Relaxed point defects in ThZnAsN (P4/nmm)

Each is one defect in a periodic cell, named by the atoms that it adds and removes. Nearby atoms may have rearranged, and its site needn't be the most stable one. Unless it was free, the lattice is the bulk crystal's, which may come from another functional.

Th in place of one N atom (As16N15Th17Zn16, charge +3), relaxed in r2SCAN:
64
Lattice="-8.1415 -8.1415 0 8.1415 -8.1415 0 0 -8.1415 9.136" pbc="T T T"
N -3.002 -13.282 0.03
N -0.974 -11.228 0.01
N 5.14 -9.108 0.03
N -0.972 -3.019 0.011
N 3.077 -7.124 0.071
N -0.795 -15.265 0.276
Th 1.084 -11.177 1.14
Th -2.961 -7.123 1.124
Th 1.085 -3.071 1.14
Th -2.998 -11.212 1.226
Th 5.145 -11.176 1.225
Th 1.009 -7.124 1.196
Th 5.077 -7.124 1.265
Th 0.557 -15.267 2.128
As -1.087 -9.148 2.91
As -1.088 -5.099 2.91
As 2.987 -13.287 2.961
As -5.074 -13.182 2.971
As 3.072 -9.207 2.97
As -5.156 -9.105 2.961
As -1.143 -17.411 3.187
As -1.142 -13.121 3.182
Zn 1.008 -9.237 4.414
Zn -1.146 -7.126 4.387
Zn 3.058 -7.123 4.444
Zn 1.006 -5.016 4.418
Zn 5.044 -13.302 4.497
Zn 3.053 -11.263 4.49
Zn -5.09 -11.128 4.493
Zn -0.992 -11.052 4.548
Zn -3.098 -9.088 4.494
Zn 3.055 -15.266 4.611
Zn 7.148 -11.34 4.55
Zn 1.001 -17.367 4.652
Zn -1.172 -15.264 4.74
Zn -3.156 -13.195 4.668
Zn 1.001 -13.165 4.651
Zn 4.985 -9.191 4.67
As 0.901 -7.127 5.754
As 1.036 -19.367 6.104
As 0.994 -15.266 6.099
As 5.105 -15.268 6.11
As 5.134 -11.328 6.083
As 1.038 -11.166 6.103
As -3.006 -11.061 6.082
As -3.204 -15.264 6.201
Th -4.811 -17.728 7.701
Th -4.81 -12.802 7.701
Th -0.949 -17.316 7.949
Th -0.948 -13.215 7.949
Th -1.057 -21.347 8
Th 3.101 -17.208 7.963
Th 3.101 -13.323 7.962
Th -1.056 -9.183 8
Th -6.477 -15.264 8.477
N 1.169 -21.345 9.005
N -6.972 -17.325 9.007
N 3.138 -19.251 9.109
N -3.052 -17.315 9.088
N 1.041 -17.295 9.123
N -1.008 -15.265 9.107
N -3.051 -13.214 9.088
N 1.041 -13.236 9.123
N 3.138 -11.279 9.108

Th in place of one N atom (As16N15Th17Zn16, charge +5), loosely relaxed in r2SCAN:
64
Lattice="-8.1415 -8.1415 0 8.1415 -8.1415 0 0 -8.1415 9.136" pbc="T T T"
N -3.012 -13.264 0.024
N -0.973 -11.225 0.025
N 1.042 -9.153 0.029
N 5.129 -9.127 0.024
N -1.015 -7.125 0.035
N 1.042 -5.096 0.029
N -0.973 -3.025 0.025
N -0.813 -15.266 0.121
N 3.079 -7.125 0.075
Th -2.99 -7.125 1.146
Th 1.081 -11.183 1.162
Th 5.139 -11.169 1.25
Th 1.028 -7.125 1.234
Th 5.113 -7.125 1.219
Th 1.081 -3.066 1.161
Th -3.002 -11.222 1.25
Th 0.756 -15.266 1.886
As -1.102 -9.234 2.912
As -1.101 -5.014 2.91
As 2.999 -13.27 2.994
As -5.033 -13.174 2.954
As 3.107 -9.213 2.956
As -5.141 -9.117 2.994
As -1.074 -17.286 3.134
As -1.075 -13.246 3.133
Zn -1.273 -7.124 4.314
Zn 1.017 -4.937 4.349
Zn 1.016 -9.304 4.353
Zn 3.076 -7.122 4.428
Zn 5.046 -13.257 4.517
Zn 3.055 -11.239 4.542
Zn -5.085 -11.147 4.543
Zn -3.095 -9.134 4.521
Zn -0.979 -19.376 4.585
Zn 3.038 -15.266 4.648
Zn -3.129 -13.244 4.629
Zn -0.979 -11.157 4.585
Zn 5.014 -9.147 4.63
Zn 1.036 -17.317 4.654
Zn 1.036 -13.212 4.654
Zn -1.129 -15.265 4.784
As 0.827 -7.118 5.521
As 1.048 -19.349 6.121
As 5.087 -15.265 6.115
As 5.145 -11.253 6.091
As 1.048 -11.179 6.121
As -2.996 -11.139 6.092
As -3.245 -15.267 6.237
As 0.982 -15.263 6.169
Th -4.809 -17.711 7.784
Th -4.81 -12.822 7.784
Th -1.111 -21.292 7.975
Th -0.947 -17.3 7.994
Th 3.071 -17.211 7.981
Th 3.072 -13.322 7.981
Th -0.948 -13.232 7.995
Th -1.111 -9.241 7.975
Th -6.66 -15.267 8.228
N 1.169 -21.405 9.063
N 3.127 -19.259 9.135
N -6.972 -17.27 9.062
N -3.057 -17.314 9.133
N -3.057 -13.218 9.133
N 3.128 -11.274 9.135

Th in place of one N atom (As16N15Th17Zn16, charge +7), loosely relaxed in r2SCAN:
64
Lattice="-8.1415 -8.1415 0 8.1415 -8.1415 0 0 -8.1415 9.136" pbc="T T T"
N -2.986 -13.295 0.025
N -0.974 -11.219 0.01
N 5.156 -9.094 0.024
N -0.999 -7.123 0.016
N -0.974 -3.029 0.01
N 3.08 -7.124 0.068
N -0.74 -15.266 0.237
Th 1.106 -11.156 1.115
Th 1.105 -3.092 1.116
Th -3.01 -11.227 1.196
Th 5.132 -11.162 1.195
Th -2.849 -7.123 1.217
Th 1.043 -7.124 1.214
Th 5.048 -7.124 1.253
Th 0.499 -15.266 2.101
As 2.954 -13.312 2.91
As -1.051 -9.166 2.934
As -5.187 -9.076 2.908
As -1.05 -5.081 2.938
As -5.111 -13.213 3.001
As 3.033 -9.183 3.001
As -1.159 -17.339 3.171
As -1.158 -13.191 3.169
Zn 5.029 -13.315 4.439
Zn -3.113 -9.072 4.436
Zn 3.033 -11.28 4.474
Zn -5.113 -11.113 4.467
Zn 0.997 -9.214 4.481
Zn -1.139 -7.124 4.47
Zn 3.008 -7.128 4.514
Zn 0.999 -5.036 4.49
Zn 1.019 -17.336 4.616
Zn 3.035 -15.265 4.596
Zn -3.186 -13.214 4.637
Zn 1.018 -13.192 4.617
Zn 7.16 -11.294 4.572
Zn -0.983 -11.095 4.569
Zn 4.957 -9.178 4.641
Zn -1.223 -15.263 4.847
As 5.145 -11.344 6.03
As -2.999 -11.046 6.023
As 0.875 -7.126 5.957
As 1.033 -19.321 6.096
As 0.953 -15.265 6.102
As 5.07 -15.265 6.096
As 1.031 -11.208 6.095
As -3.299 -15.266 6.268
Th -4.822 -17.856 7.609
Th -4.821 -12.675 7.608
Th 3.099 -17.17 7.94
Th 3.098 -13.361 7.941
Th -1.026 -21.369 8.007
Th -0.944 -17.302 7.963
Th -0.944 -13.228 7.962
Th -1.026 -9.162 8.006
Th -6.171 -15.265 8.582
N 1.257 -21.426 8.995
N -6.884 -17.246 8.996
N 3.143 -19.213 9.078
N 1.042 -17.288 9.12
N -3.161 -17.237 9.074
N -3.16 -13.294 9.073
N 1.042 -13.243 9.12
N 3.143 -11.318 9.079

Th in place of one N atom (As16N15Th17Zn16, charge +4, atomic moments summing to 0.6 μB), loosely relaxed in r2SCAN:
64
Lattice="-8.1415 -8.1415 0 8.1415 -8.1415 0 0 -8.1415 9.136" pbc="T T T"
N -3.003 -13.279 0.026
N -0.974 -11.229 0.015
N 1.041 -9.153 0.005
N 5.139 -9.112 0.026
N 1.041 -5.096 0.005
N -0.974 -3.02 0.014
N 3.076 -7.124 0.073
N -0.794 -15.266 0.214
Th 1.083 -11.181 1.147
Th -2.977 -7.124 1.136
Th 1.083 -3.069 1.147
Th -2.997 -11.219 1.235
Th 5.144 -11.172 1.235
Th 1.014 -7.125 1.214
Th 5.093 -7.125 1.245
Th 0.639 -15.267 2.033
As -1.092 -9.191 2.907
As -1.096 -5.055 2.91
As 2.991 -13.274 2.977
As -5.066 -13.184 2.966
As 3.079 -9.206 2.967
As -5.15 -9.113 2.973
As -1.112 -17.346 3.165
As -1.111 -13.185 3.164
Zn -1.195 -7.124 4.344
Zn 1.003 -9.26 4.396
Zn 3.051 -7.123 4.45
Zn 1.002 -4.984 4.39
Zn 5.046 -13.278 4.505
Zn 3.052 -11.249 4.511
Zn -5.087 -11.137 4.509
Zn -3.094 -9.111 4.499
Zn 3.051 -15.265 4.63
Zn -3.15 -13.223 4.641
Zn 7.156 -11.286 4.566
Zn -0.985 -11.103 4.562
Zn 4.992 -9.167 4.645
Zn 1.027 -17.346 4.658
Zn 1.024 -13.185 4.658
Zn -1.154 -15.266 4.777
As 0.857 -7.122 5.673
As 1.043 -19.356 6.113
As 0.99 -15.265 6.135
As 5.101 -15.267 6.108
As 5.14 -11.287 6.085
As 1.041 -11.175 6.113
As -2.999 -11.103 6.08
As -3.221 -15.266 6.223
Th -4.811 -17.733 7.736
Th -4.81 -12.798 7.733
Th -1.073 -21.328 7.986
Th -0.95 -17.31 7.97
Th 3.09 -17.207 7.971
Th 3.09 -13.325 7.971
Th -0.95 -13.222 7.969
Th -1.074 -9.204 7.986
Th -6.541 -15.265 8.366
N 1.171 -21.363 9.013
N -6.972 -17.31 9.014
N 3.135 -19.25 9.121
N -3.057 -17.318 9.109
N -1.014 -15.266 9.134
N -3.057 -13.214 9.108
N 3.135 -11.282 9.122

Th in place of one N atom (As16N15Th17Zn16, charge +6, atomic moments summing to 0.6 μB), loosely relaxed in r2SCAN:
64
Lattice="-8.1415 -8.1415 0 8.1415 -8.1415 0 0 -8.1415 9.136" pbc="T T T"
N -2.989 -13.289 0.025
N -0.964 -11.23 0.02
N 1.046 -9.148 0.006
N 5.153 -9.101 0.025
N -1.011 -7.124 0.011
N 1.046 -5.1 0.007
N -0.964 -3.018 0.021
N 3.08 -7.124 0.078
N -0.738 -15.266 0.185
Th 1.099 -11.166 1.142
Th -2.95 -7.124 1.128
Th 1.099 -3.082 1.141
Th -2.991 -11.227 1.228
Th 5.15 -11.162 1.228
Th 1.025 -7.124 1.222
Th 5.081 -7.124 1.241
Th 0.615 -15.266 2.035
As 2.969 -13.294 2.949
As -1.079 -9.203 2.91
As -5.173 -9.099 2.95
As -1.083 -5.043 2.909
As -5.068 -13.206 2.982
As 3.074 -9.187 2.983
As -1.117 -17.303 3.174
As -1.117 -13.226 3.172
Zn 1.002 -9.256 4.409
Zn -1.231 -7.124 4.361
Zn 1.001 -4.992 4.403
Zn 5.03 -13.288 4.468
Zn 3.042 -11.257 4.496
Zn -5.098 -11.134 4.496
Zn -3.11 -9.104 4.47
Zn 3.017 -7.126 4.492
Zn 3.031 -15.267 4.623
Zn -3.164 -13.235 4.646
Zn 7.163 -11.275 4.581
Zn -0.98 -11.115 4.582
Zn 4.979 -9.155 4.65
Zn 1.031 -17.328 4.653
Zn 1.031 -13.2 4.651
Zn -1.185 -15.263 4.837
As 0.803 -7.121 5.73
As 1.048 -19.343 6.104
As 0.967 -15.263 6.144
As 5.069 -15.266 6.098
As 5.144 -11.307 6.054
As 1.047 -11.188 6.106
As -2.997 -11.086 6.055
As -3.29 -15.264 6.273
Th -4.801 -17.799 7.707
Th -4.802 -12.733 7.707
Th -1.064 -21.323 7.984
Th -0.94 -17.311 7.976
Th 3.091 -17.186 7.965
Th 3.091 -13.345 7.965
Th -0.94 -13.22 7.977
Th -1.064 -9.208 7.984
Th -6.458 -15.265 8.385
N 1.215 -21.384 9.008
N -6.926 -17.289 9.007
N 3.144 -19.226 9.118
N -3.077 -17.313 9.096
N -3.078 -13.218 9.096
N 3.145 -11.305 9.118

Th in place of one As atom (As15N16Th17Zn16, charge +1), loosely relaxed in r2SCAN:
64
Lattice="-8.1415 -8.1415 0 8.1415 -8.1415 0 0 -8.1415 9.136" pbc="T T T"
N -1.026 -15.263 0.03
N -3.016 -13.181 0.045
N 1.008 -13.235 0.032
N 3.03 -11.175 0
N -3.047 -9.148 0.03
N 5.051 -9.133 0.005
N -5.089 -7.124 0.017
N -5.047 -11.14 0.082
N -3.13 -5.035 0.084
N -1.089 -2.977 0.086
Th 1.005 -11.148 1.124
Th -3.055 -7.115 1.144
Th 0.981 -7.109 1.144
Th 5.05 -7.108 1.122
Th 1.008 -15.284 1.237
Th 0.999 -3.054 1.172
Th -3.009 -11.141 1.271
Th 5.009 -11.104 1.276
As -1.065 -13.195 2.887
As 3.101 -13.247 2.922
As -1.01 -17.345 2.98
As -5.098 -13.294 2.955
As -0.957 -9.16 2.983
As 3.01 -9.153 3.003
As -0.99 -5.131 2.958
As -5.127 -9.136 3.056
Zn 1.028 -13.527 4.33
Zn -0.947 -19.344 4.514
Zn -3.017 -17.253 4.493
Zn -3.011 -13.277 4.489
Zn 5.083 -13.304 4.494
Zn -0.971 -11.275 4.526
Zn 3.017 -11.279 4.511
Zn -5.15 -11.201 4.502
Zn -3.051 -9.093 4.494
Zn 1.038 -5.207 4.511
Zn -0.809 -15.366 4.614
Zn -5.045 -15.278 4.59
Zn 1.028 -9.257 4.56
Zn -0.957 -7.145 4.568
Zn 2.901 -15.354 4.804
Zn 0.998 -17.154 5.012
As -3.052 -11.183 6.018
As 5.096 -11.187 6.02
As 1.028 -19.534 6.096
As 5.212 -15.253 6.1
As -2.974 -15.237 6.091
As 1.028 -11.521 6.093
As 1.076 -7.265 6.12
Th 0.972 -14.828 7.092
Th -1.138 -17.423 7.882
Th 3.147 -17.407 7.865
Th -0.981 -21.379 7.978
Th -5.095 -17.264 8
Th -5.141 -13.223 7.996
Th -1.288 -12.977 8.021
Th 3.276 -12.989 7.968
Th -1.031 -9.11 7.995
N 2.988 -15.201 8.814
N 1 -17.201 8.902
N -0.982 -15.223 8.885
N 0.977 -13.211 9.016
N -1.016 -19.329 9.134
N 1.011 -9.164 9.133

Th in place of one As atom (As15N16Th17Zn16, charge +3), loosely relaxed in r2SCAN:
64
Lattice="-8.1415 -8.1415 0 8.1415 -8.1415 0 0 -8.1415 9.136" pbc="T T T"
N -1.011 -15.262 0.029
N -3.049 -13.229 0.028
N 1.015 -13.202 0.011
N 3.051 -11.164 0.02
N 5.107 -9.161 0.026
N 3.043 -3.077 0.033
N 1.015 -1.033 0.021
N -1.071 -11.236 0.052
N -3.125 -9.21 0.091
N -3.109 -5.035 0.075
N -1.06 -3.014 0.052
Th 1.002 -11.15 1.102
Th 5.057 -7.124 1.148
Th 1.003 -3.081 1.132
Th 1.024 -15.258 1.216
Th -3.058 -7.118 1.177
Th 0.991 -7.107 1.224
Th -3.108 -11.248 1.287
Th 5.043 -11.146 1.284
As -1.014 -17.324 2.939
As -1.001 -13.212 2.949
As -0.965 -9.136 2.943
As -5.092 -13.271 2.989
As 3.059 -13.298 3.028
As -5.085 -9.079 3.038
As 3.043 -9.116 2.983
As -0.965 -5.111 2.955
Zn -2.991 -17.259 4.514
Zn 1.031 -17.175 4.527
Zn -0.775 -15.27 4.516
Zn -2.985 -13.281 4.514
Zn 1.048 -13.348 4.542
Zn 5.105 -13.321 4.506
Zn -7.101 -13.216 4.533
Zn -5.12 -11.163 4.508
Zn -0.976 -11.197 4.505
Zn 3.017 -11.219 4.499
Zn 7.16 -11.189 4.512
Zn 1.035 -9.169 4.524
Zn -3.032 -9.072 4.506
Zn -0.912 -7.127 4.548
Zn -5.001 -15.27 4.592
Zn 2.886 -15.249 4.966
As -3.046 -11.187 6.011
As 5.081 -11.213 6.013
As 1.014 -19.249 6.076
As -2.848 -15.271 6.11
As 5.268 -15.269 6.113
As 1.012 -11.271 6.078
As 1.136 -7.124 6.109
Th 0.709 -15.319 7.274
Th 3.253 -17.413 7.885
Th 3.214 -13.119 7.893
Th -1.011 -21.421 7.982
Th -1.322 -17.563 7.966
Th -5.137 -17.298 7.998
Th -5.127 -13.233 7.99
Th -1.269 -12.988 7.971
Th -0.998 -9.109 7.985
N 0.961 -17.209 8.753
N 0.969 -13.31 8.834
N 2.987 -15.267 8.922
N -1.015 -15.261 9.003
N -5.081 -15.261 9.133

Th in place of one As atom (As15N16Th17Zn16, charge +5), relaxed in r2SCAN:
64
Lattice="-8.1415 -8.1415 0 8.1415 -8.1415 0 0 -8.1415 9.136" pbc="T T T"
N -3.039 -13.185 0.03
N 1.003 -13.209 0.002
N -1.046 -11.191 0.037
N 5.11 -9.203 0.031
N -5.091 -7.122 0.02
N -1.04 -3.052 0.047
N 1.004 -1.032 0.011
N -5.068 -11.159 0.064
N 3.079 -11.225 0.055
N -3.089 -9.178 0.071
N -3.082 -5.069 0.071
Th 1.01 -11.17 1.125
Th 5.041 -7.124 1.086
Th 1.01 -3.068 1.149
Th 0.987 -15.26 1.198
Th -3.069 -7.124 1.183
Th -3.049 -11.192 1.301
Th 5.095 -11.198 1.3
Th 0.848 -7.085 1.429
As 3.011 -9.109 2.947
As -0.987 -17.288 3.006
As -5.124 -13.277 2.951
As -0.985 -13.243 2.998
As 3.004 -13.25 2.985
As -5.131 -9.135 2.986
As -0.987 -9.145 2.976
As -0.998 -5.099 2.986
Zn -0.96 -19.309 4.548
Zn -3.046 -17.241 4.496
Zn 2.945 -15.264 4.509
Zn -3.04 -13.291 4.496
Zn 5.065 -13.268 4.499
Zn -7.109 -13.217 4.55
Zn -5.12 -11.202 4.5
Zn -0.952 -11.219 4.534
Zn 3.013 -11.184 4.501
Zn -3.062 -9.123 4.497
Zn 1.026 -17.174 4.578
Zn -5.063 -15.266 4.563
Zn -0.882 -15.263 4.559
Zn 1.021 -13.357 4.58
Zn 1.032 -9.17 4.552
Zn -1.043 -7.127 4.567
As -3.028 -11.214 5.993
As 5.101 -11.181 5.997
As 1.049 -19.265 6.094
As -2.934 -15.264 6.112
As 4.996 -15.268 6.084
As 1.043 -11.274 6.099
As 1.03 -7.123 6.112
Th 1.152 -15.294 7.524
Th 3.319 -17.603 7.871
Th -1.258 -17.471 7.935
Th 3.288 -12.935 7.892
Th -0.993 -21.386 7.971
Th -5.125 -17.259 7.995
Th -5.118 -13.273 7.992
Th -1.23 -13.066 7.956
Th -0.984 -9.146 7.976
N 3.016 -15.267 8.727
N 1.014 -17.206 8.797
N 1.016 -13.329 8.877
N -0.952 -15.266 9.034
N 7.096 -15.264 9.128

Th in place of one As atom (As15N16Th17Zn16, charge -1, atomic moments summing to 1.4 μB), loosely relaxed in r2SCAN:
64
Lattice="-8.1415 -8.1415 0 8.1415 -8.1415 0 0 -8.1415 9.136" pbc="T T T"
N -1.014 -15.28 0.04
N -3.045 -13.254 0.032
N 1.013 -13.244 0.024
N -7.131 -9.18 0.039
N -5.099 -7.143 0.037
N -3.062 -5.125 0.029
N -1.054 -11.252 0.075
N 3.092 -11.261 0.086
N -3.114 -9.208 0.056
N 5.147 -9.221 0.065
Th 1.017 -3.125 1.107
Th 1.009 -15.278 1.248
Th 1.012 -11.202 1.178
Th -3.047 -7.156 1.178
Th 1.006 -7.179 1.16
Th 5.061 -7.159 1.173
Th -3.096 -11.258 1.263
Th 5.138 -11.264 1.265
As -1.071 -17.404 2.888
As -5.053 -9.224 2.889
As -5.14 -13.242 3.007
As -1.011 -13.201 3.012
As 3.06 -13.234 2.982
As -1.003 -9.13 2.994
As 3.032 -9.111 2.983
As -0.965 -5.114 2.995
Zn 0.994 -16.971 4.381
Zn -0.964 -19.28 4.539
Zn -2.996 -17.245 4.499
Zn -3.029 -13.272 4.511
Zn 5.072 -13.286 4.496
Zn -0.946 -11.182 4.535
Zn 2.999 -11.198 4.495
Zn -5.122 -11.119 4.524
Zn -3.113 -9.087 4.492
Zn 1.029 -8.992 4.548
Zn -5.112 -15.24 4.597
Zn -7.119 -13.097 4.585
Zn -0.996 -7.1 4.596
Zn 2.831 -15.147 4.707
Zn -0.834 -15.155 4.763
Zn 0.99 -13.295 4.997
As -3.041 -11.198 6.043
As 5.096 -11.211 6.033
As 1.042 -19.037 6.095
As -3.117 -15.285 6.1
As 5.137 -15.277 6.09
As 1.046 -10.934 6.094
As 1.016 -6.94 6.139
Th 1.031 -15.434 7.094
Th -1.139 -13.177 7.891
Th 3.187 -13.161 7.894
Th -1.006 -21.419 8.016
Th -1.205 -17.489 7.993
Th 3.252 -17.507 7.997
Th -5.123 -17.31 7.999
Th -5.101 -13.28 8.018
Th -0.983 -9.165 8.002
N 1.016 -13.346 8.883
N 1.014 -17.326 9.035
N -1.008 -15.326 9.036
N 3.056 -15.326 9.013
N -1.01 -11.237 9.125
N 3.053 -11.227 9.133

Th in place of one As atom (As15N16Th17Zn16, charge -3, atomic moments summing to 1.4 μB), loosely relaxed in r2SCAN:
64
Lattice="-8.1415 -8.1415 0 8.1415 -8.1415 0 0 -8.1415 9.136" pbc="T T T"
N -1.027 -15.266 0.048
N 1.005 -13.238 0.024
N -5.088 -11.176 0.028
N -1.046 -11.223 0.03
N 3.053 -11.213 0.028
N -7.137 -9.151 0.024
N -3.084 -9.179 0.027
N -5.098 -7.125 0.03
N -3.086 -5.07 0.027
N -1.046 -3.023 0.031
Th -3.042 -7.123 1.149
Th 5.024 -7.122 1.133
Th -3.077 -11.211 1.245
Th 0.998 -11.18 1.167
Th 5.066 -11.181 1.242
Th 0.979 -7.124 1.187
Th 0.998 -3.07 1.165
Th 1.004 -15.265 1.257
As -1.041 -17.365 2.937
As -1.042 -13.165 2.939
As -5.122 -13.283 3
As 3.053 -13.209 2.966
As -5.091 -9.181 2.966
As -0.984 -9.138 2.988
As 3.022 -9.104 2.998
As -0.983 -5.11 2.986
Zn -0.929 -19.308 4.511
Zn -2.99 -17.249 4.509
Zn -2.992 -13.282 4.507
Zn 5.06 -13.293 4.495
Zn -5.145 -11.177 4.49
Zn -0.932 -11.225 4.513
Zn 2.999 -11.212 4.487
Zn -3.087 -9.094 4.498
Zn -5.071 -15.265 4.626
Zn -0.734 -15.267 4.616
Zn 1.033 -9.1 4.604
Zn -0.944 -7.124 4.556
Zn 1.032 -5.148 4.608
Zn 1.071 -17.123 4.846
Zn 2.866 -15.263 4.83
Zn 1.067 -13.407 4.846
As -3.045 -11.188 6.021
As 5.099 -11.2 6.02
As 1.035 -19.459 6.11
As -3.022 -15.266 6.085
As 5.223 -15.263 6.08
As 1.038 -11.071 6.108
As 1.042 -7.125 6.172
Th 0.975 -15.269 7.129
Th -1.158 -17.457 7.924
Th 3.153 -17.441 7.894
Th -1.162 -13.071 7.929
Th 3.154 -13.09 7.897
Th -0.999 -21.404 7.987
Th -5.127 -17.279 7.991
Th -5.127 -13.252 7.992
Th -1 -9.127 7.986
N 0.987 -17.295 9.018
N -1.013 -15.266 9.027
N 3.008 -15.266 8.979
N 0.987 -13.238 9.015
N -3.061 -21.358 9.132
N 5.079 -17.313 9.132

Th in place of one As atom (As15N16Th17Zn16, charge +2, atomic moments summing to 0.6 μB), loosely relaxed in r2SCAN:
64
Lattice="-8.1415 -8.1415 0 8.1415 -8.1415 0 0 -8.1415 9.136" pbc="T T T"
N -1.026 -15.266 0.03
N -3.017 -13.192 0.034
N 1.014 -13.226 0.034
N -1.024 -11.196 0.006
N 3.04 -11.178 0.029
N -3.056 -9.159 0.028
N 5.065 -9.142 0.029
N -5.08 -7.125 0.014
N -5.056 -11.156 0.056
N -3.13 -5.038 0.106
N -1.086 -2.987 0.085
Th 0.996 -11.143 1.123
Th 5.052 -7.101 1.132
Th 1.013 -15.281 1.218
Th -3.052 -7.13 1.153
Th 0.99 -7.12 1.166
Th 1.008 -3.066 1.152
Th -3.031 -11.167 1.262
Th 5.024 -11.116 1.29
As -1.084 -13.194 2.881
As -0.991 -17.326 2.992
As 3.05 -13.355 3.033
As -5.108 -13.303 2.959
As -5.083 -9.158 3.009
As -0.96 -9.152 2.974
As 3.025 -9.162 3.006
As -0.993 -5.127 2.957
Zn 0.942 -13.434 4.383
Zn -3.007 -17.247 4.509
Zn -3.025 -13.268 4.496
Zn 5.104 -13.305 4.522
Zn 3.014 -11.276 4.522
Zn -5.128 -11.211 4.494
Zn -0.99 -11.247 4.516
Zn 7.179 -11.204 4.519
Zn 1.029 -9.221 4.549
Zn -3.035 -9.094 4.501
Zn 1.033 -5.156 4.518
Zn -5.038 -15.277 4.597
Zn -0.823 -15.298 4.581
Zn -0.952 -7.138 4.564
Zn 1.057 -17.17 4.749
Zn 2.936 -15.401 4.82
As -3.057 -11.178 6.025
As 5.095 -11.186 6.022
As 1.033 -19.414 6.085
As 5.218 -15.26 6.117
As -2.944 -15.231 6.099
As 1.012 -11.448 6.08
As 1.084 -7.21 6.121
Th 0.907 -14.917 7.157
Th -1.161 -17.454 7.891
Th 3.168 -17.411 7.884
Th 3.275 -13.021 7.95
Th -0.977 -21.39 7.988
Th -5.103 -17.269 7.994
Th -5.141 -13.227 8.006
Th -1.304 -12.976 8.013
Th -1.023 -9.111 7.996
N 2.986 -15.22 8.839
N 1 -17.211 8.891
N -0.969 -15.237 8.898
N 0.976 -13.227 8.958
N 1.013 -9.17 9.133

Th in place of one As atom (As15N16Th17Zn16, charge +4, atomic moments summing to 0.5 μB), relaxed in r2SCAN:
64
Lattice="-8.1415 -8.1415 0 8.1415 -8.1415 0 0 -8.1415 9.136" pbc="T T T"
N -3.044 -13.191 0.015
N 1.002 -13.206 0.009
N -5.078 -11.174 0.044
N -1.055 -11.192 0.027
N 3.07 -11.209 0.036
N 5.106 -9.196 0.016
N -5.101 -7.121 0.026
N -1.049 -3.052 0.036
N 1.002 -1.033 0.017
N -3.103 -9.181 0.075
N -3.096 -5.064 0.075
Th 1.007 -11.154 1.114
Th 5.037 -7.123 1.076
Th 1.007 -3.082 1.135
Th 0.984 -15.259 1.212
Th -3.087 -7.123 1.201
Th -3.065 -11.205 1.288
Th 5.08 -11.184 1.288
Th 0.844 -7.093 1.406
As -5.122 -13.28 2.943
As 3.013 -9.109 2.94
As -1 -17.281 3
As 3.029 -13.281 3.016
As -0.998 -13.247 2.991
As -5.11 -9.109 3.011
As -0.976 -9.143 2.962
As -0.982 -5.099 2.974
Zn -0.963 -19.307 4.529
Zn -3.037 -17.231 4.491
Zn -3.029 -13.304 4.489
Zn 5.085 -13.294 4.503
Zn -7.099 -13.218 4.541
Zn -5.115 -11.194 4.486
Zn -0.955 -11.219 4.511
Zn 3.017 -11.198 4.486
Zn 1.038 -9.17 4.541
Zn -3.049 -9.101 4.499
Zn 1.027 -17.172 4.569
Zn -5.056 -15.268 4.575
Zn 1.02 -13.363 4.575
Zn -0.981 -7.125 4.58
Zn -0.834 -15.262 4.672
Zn 2.918 -15.267 4.722
As -3.027 -11.215 5.986
As 5.101 -11.181 5.991
As 1.044 -19.266 6.084
As -2.989 -15.264 6.115
As 5.157 -15.271 6.094
As 1.038 -11.27 6.087
As 1.07 -7.123 6.111
Th 1.087 -15.293 7.478
Th 3.31 -17.568 7.848
Th -1.273 -17.465 7.943
Th 3.283 -12.968 7.865
Th -0.992 -21.391 7.965
Th -5.131 -17.258 7.996
Th -5.124 -13.271 7.992
Th -1.247 -13.071 7.957
Th -0.984 -9.139 7.969
N 3.014 -15.266 8.686
N 0.995 -17.205 8.806
N 0.997 -13.33 8.87
N -0.988 -15.265 9.064
N 7.101 -15.263 9.133

Th in place of one As atom (As15N16Th17Zn16, charge -2, atomic moments summing to 0.8 μB), loosely relaxed in r2SCAN:
64
Lattice="-8.1415 -8.1415 0 8.1415 -8.1415 0 0 -8.1415 9.136" pbc="T T T"
N 0.996 -13.249 0.026
N -5.115 -11.181 0.031
N 3.025 -11.211 0.032
N -7.145 -9.142 0.025
N -5.096 -7.125 0.036
N -1.045 -15.266 0.054
N -1.07 -11.259 0.057
N -3.104 -9.192 0.064
N -3.106 -5.058 0.064
N -1.069 -2.989 0.058
Th 4.995 -7.123 1.095
Th 0.983 -11.196 1.183
Th -3.06 -7.124 1.169
Th 0.945 -7.125 1.168
Th 0.983 -3.054 1.181
Th 0.998 -15.266 1.26
Th -3.119 -11.242 1.255
Th 5.024 -11.152 1.251
As -1.052 -17.381 2.891
As -1.051 -13.149 2.891
As -5.09 -13.298 3.004
As 3.054 -13.2 2.991
As -5.085 -9.188 2.99
As -0.96 -9.141 2.999
As 3.055 -9.089 3.003
As -0.96 -5.107 2.999
Zn -0.672 -15.264 4.412
Zn -0.929 -19.294 4.522
Zn -2.957 -17.254 4.503
Zn -2.957 -13.274 4.499
Zn 5.082 -13.295 4.492
Zn -5.131 -11.188 4.506
Zn -0.929 -11.237 4.522
Zn 3.01 -11.199 4.503
Zn -3.059 -9.092 4.494
Zn -4.963 -15.264 4.626
Zn -7.078 -13.288 4.602
Zn 1.065 -9.099 4.599
Zn -0.885 -7.123 4.574
Zn 1.09 -17.141 4.805
Zn 1.084 -13.384 4.809
Zn 2.883 -15.262 4.926
As -3.045 -11.194 6.033
As 5.096 -11.194 6.032
As 1.03 -19.456 6.111
As -2.781 -15.263 6.068
As 5.283 -15.266 6.082
As 1.031 -11.071 6.111
As 1.151 -7.124 6.168
Th 0.834 -15.266 7.064
Th 3.099 -17.44 7.88
Th 3.098 -13.094 7.88
Th -1.02 -21.411 7.99
Th -1.186 -17.505 7.982
Th -5.138 -17.29 8.008
Th -5.139 -13.243 8.009
Th -1.188 -13.025 7.986
Th -1.021 -9.122 7.991
N 2.937 -15.267 8.864
N 0.95 -17.307 9.049
N -1.027 -15.267 9.038
N 0.949 -13.227 9.049
N 5.039 -17.299 9.114
N 5.04 -13.231 9.112
